Relaxed point defects in TaScYb2O6 (P-1)

Each is one defect in a periodic cell, named by the atoms that it adds and removes. Nearby atoms may have rearranged, and its site needn't be the most stable one. Unless it was free, the lattice is the bulk crystal's, which may come from another functional.

One Ta vacancy (O48Sc8Ta7Yb16, net moment 5 μB), relaxed in r2SCAN:
79
Lattice="-6.0538 -6.2283 -6.3859 -6.3138 -6.5173 6.5311 -6.6633 6.379 6.4472" pbc="T T T"
Yb -6.541 -4.86 -3.896
Ta -3.096 -3.175 -3.228
O -4.983 -3.609 -2.828
O -6.641 -6.058 -1.83
Yb -8.88 -5.903 -1.558
O -8.898 -3.429 -1.252
O -5.955 -1.891 -0.469
O -11.858 -1.828 -0.473
Sc -10.929 -3.54 -0.395
Sc -4.592 -3.555 -0.31
Sc -10.999 -10.055 -0.198
O -10.655 -5.674 -0.231
Ta -6.193 -6.352 0.084
O -2.166 -0.952 0.165
O -8.036 -7.063 0.332
O -8.235 -0.68 0.27
O -6.633 -4.436 0.51
Sc -7.866 -2.733 0.456
O -12.782 -10.513 0.614
O -12.758 -4.243 0.589
O -9.754 -9.162 1.306
O -9.868 -2.888 1.308
Yb -10.256 -0.408 1.422
O -4.019 -2.95 1.504
Yb -3.679 -0.444 1.583
Yb -9.814 -6.777 1.678
O -5.93 -0.249 1.895
O -12.078 -6.582 1.977
O -12.42 -0.497 1.956
O -13.891 -9.056 2.698
O -7.651 -2.725 2.701
O -14.059 -2.619 2.713
O -9.25 1.344 2.727
O -2.803 1.293 2.749
Yb -6.877 1.626 2.762
O -9.05 -5.056 2.904
O -15.397 -4.979 2.92
Yb -6.6 -4.821 2.884
Yb -13.055 -4.731 2.864
Ta -3.188 -3.252 3.276
Ta -9.504 -3.202 3.299
O -10.092 -1.324 3.61
Yb -12.221 -8.018 3.735
O -9.886 -7.783 3.72
Yb -6.006 -1.588 3.738
O -3.676 -1.354 3.668
O -5.153 2.66 3.772
Yb -12.402 -1.584 3.858
O -11.389 -3.663 3.955
O -5.01 -3.711 4.038
O -6.899 -6.24 4.405
O -13.191 -6.151 4.64
O -7.023 0.314 4.574
Yb -9.29 0.395 4.808
Yb -8.906 -6.15 5.009
Yb -15.45 -5.964 4.98
O -9.448 2.754 5.088
O -9.091 -3.516 5.247
O -15.243 -3.419 5.196
O -6.148 -1.886 6.007
Sc -11.165 -3.675 6.127
O -12.434 -1.946 6.142
O -11.003 0.719 6.237
O -10.842 -5.737 6.273
O -16.894 -5.427 6.447
Ta -12.7 -6.458 6.525
Ta -6.509 0.046 6.474
O -8.37 -0.642 6.73
Sc -14.408 -2.796 6.941
Sc -7.958 -2.785 6.88
O -13.086 -4.505 6.975
Sc -7.35 4.367 7.183
O -10.104 -2.943 7.757
Yb -10.107 -0.444 8.089
O -12.32 -0.28 8.403
O -14.166 -2.812 9.162
Ta -9.646 -3.334 9.692
O -10.159 -1.466 10.124
Yb -12.531 -1.61 10.3
